Relaxed crystal structures

Ni3Se4O10Cl2 (C2/m), relaxed in r2SCAN:
{"group": "C2/m", "cell": {"a": 7.254, "b": 13.789, "c": 5.752, "beta": 106.7}, "sites": [["Ni", "2a", 0, 0, 0], ["Ni", "4h", 0, 0.1267, 0.5], ["Se", "8j", 0.1519, 0.3381, 0.7772], ["Cl", "4i", 0.2014, 0, 0.743], ["O", "4h", 0, 0.3883, 0.5], ["O", "8j", 0.1395, 0.1094, 0.2347], ["O", "8j", 0.185, 0.223, 0.7104]]}

Fe5O6Cl3 (P-3m1), relaxed in r2SCAN:
{"group": "P-3m1", "cell": {"a": 5.987, "c": 7.666}, "sites": [["Fe", "3e", 0.5, 0, 0], ["Fe", "2c", 0, 0, 0.201], ["O", "6i", 0.1713, 0.8287, 0.1283], ["Cl", "2d", "2/3", "1/3", 0.2287], ["Cl", "1b", 0, 0, 0.5]]}

Ni9O8Cl2 (R-3m), relaxed in r2SCAN:
{"group": "R-3m", "cell": {"a": 3.027, "c": 75.456}, "sites": [["Ni", "3a", 0, 0, 0], ["Ni", "6c", 0, 0, 0.6976], ["Ni", "6c", 0, 0, 0.3952], ["Ni", "6c", 0, 0, 0.0927], ["Ni", "6c", 0, 0, 0.7907], ["O", "6c", 0, 0, 0.3488], ["O", "6c", 0, 0, 0.0464], ["O", "6c", 0, 0, 0.744], ["O", "6c", 0, 0, 0.4415], ["Cl", "6c", 0, 0, 0.1438]]}

Co9O8Cl2 (P-4m2), relaxed in r2SCAN:
{"group": "P-4m2", "cell": {"a": 3.273, "c": 23.285}, "sites": [["Co", "1a", 0, 0, 0], ["Co", "2f", 0.5, 0.5, 0.0924], ["Co", "2e", 0, 0, 0.1849], ["Co", "2f", 0.5, 0.5, 0.2774], ["Co", "2e", 0, 0, 0.3691], ["O", "2g", 0, 0.5, 0.0462], ["O", "2g", 0, 0.5, 0.8613], ["O", "2g", 0, 0.5, 0.2311], ["O", "2g", 0, 0.5, 0.6768], ["Cl", "2g", 0, 0.5, 0.4341]]}

Mn9O8Cl2 (P-4m2), relaxed in r2SCAN:
{"group": "P-4m2", "cell": {"a": 3.452, "c": 23.299}, "sites": [["Mn", "1a", 0, 0, 0], ["Mn", "2f", 0.5, 0.5, 0.0922], ["Mn", "2e", 0, 0, 0.1842], ["Mn", "2f", 0.5, 0.5, 0.2769], ["Mn", "2e", 0, 0, 0.3672], ["O", "2g", 0, 0.5, 0.0461], ["O", "2g", 0, 0.5, 0.8618], ["O", "2g", 0, 0.5, 0.2304], ["O", "2g", 0, 0.5, 0.6781], ["Cl", "2g", 0, 0.5, 0.4351]]}

Sr4Mn3O8Cl2 (I4/mmm), relaxed in r2SCAN:
{"group": "I4/mmm", "cell": {"a": 3.821, "c": 32.848}, "sites": [["Sr", "4e", 0, 0, 0.4426], ["Sr", "4e", 0, 0, 0.3236], ["Mn", "2a", 0, 0, 0], ["Mn", "4e", 0, 0, 0.1183], ["O", "4c", 0, 0.5, 0], ["O", "4e", 0, 0, 0.0586], ["O", "8g", 0, 0.5, 0.1262], ["Cl", "4e", 0, 0, 0.2144]]}

Mn9O8Cl2 (R-3m), relaxed in r2SCAN:
{"group": "R-3m", "cell": {"a": 3.215, "c": 78.565}, "sites": [["Mn", "3a", 0, 0, 0], ["Mn", "6c", 0, 0, 0.6978], ["Mn", "6c", 0, 0, 0.3957], ["Mn", "6c", 0, 0, 0.0936], ["Mn", "6c", 0, 0, 0.7914], ["O", "6c", 0, 0, 0.3489], ["O", "6c", 0, 0, 0.0468], ["O", "6c", 0, 0, 0.7446], ["O", "6c", 0, 0, 0.4424], ["Cl", "6c", 0, 0, 0.1451]]}

Mn9O8Cl2 (P1), relaxed in r2SCAN:
{"group": "P1", "cell": {"a": 5.882, "b": 5.855, "c": 8.59, "alpha": 77.11, "beta": 76.03, "gamma": 70.37}, "sites": [["Mn", "1a", 0, 0, 0], ["Mn", "1a", 0.0172, 0.4975, 0.7376], ["Mn", "1a", 0.1836, 0.2404, 0.4052], ["Mn", "1a", 0.4438, 0.8094, 0.7034], ["Mn", "1a", 0.4716, 0.4438, 0.966], ["Mn", "1a", 0.4742, 0.9221, 1.1124], ["Mn", "1a", 0.6114, 0.3386, 0.5603], ["Mn", "1a", 0.7968, 0.8833, 0.3977], ["Mn", "1a", 0.9279, 0.4363, 0.1549], ["O", "1a", 0.3008, 0.2648, 0.1537], ["O", "1a", 0.3554, 0.8221, 0.9498], ["O", "1a", 0.353, 0.4789, 0.7561], ["O", "1a", 0.445, 0.0875, 0.5269], ["O", "1a", 0.8104, 0.8034, 0.1707], ["O", "1a", 0.8422, 0.3653, 0.9618], ["O", "1a", 0.7906, 0.59, 0.5796], ["O", "1a", 0.8754, 0.2112, 0.3666], ["Cl", "1a", 0.2995, 0.6712, 0.3625], ["Cl", "1a", 0.8688, 0.9646, 0.7578]]}
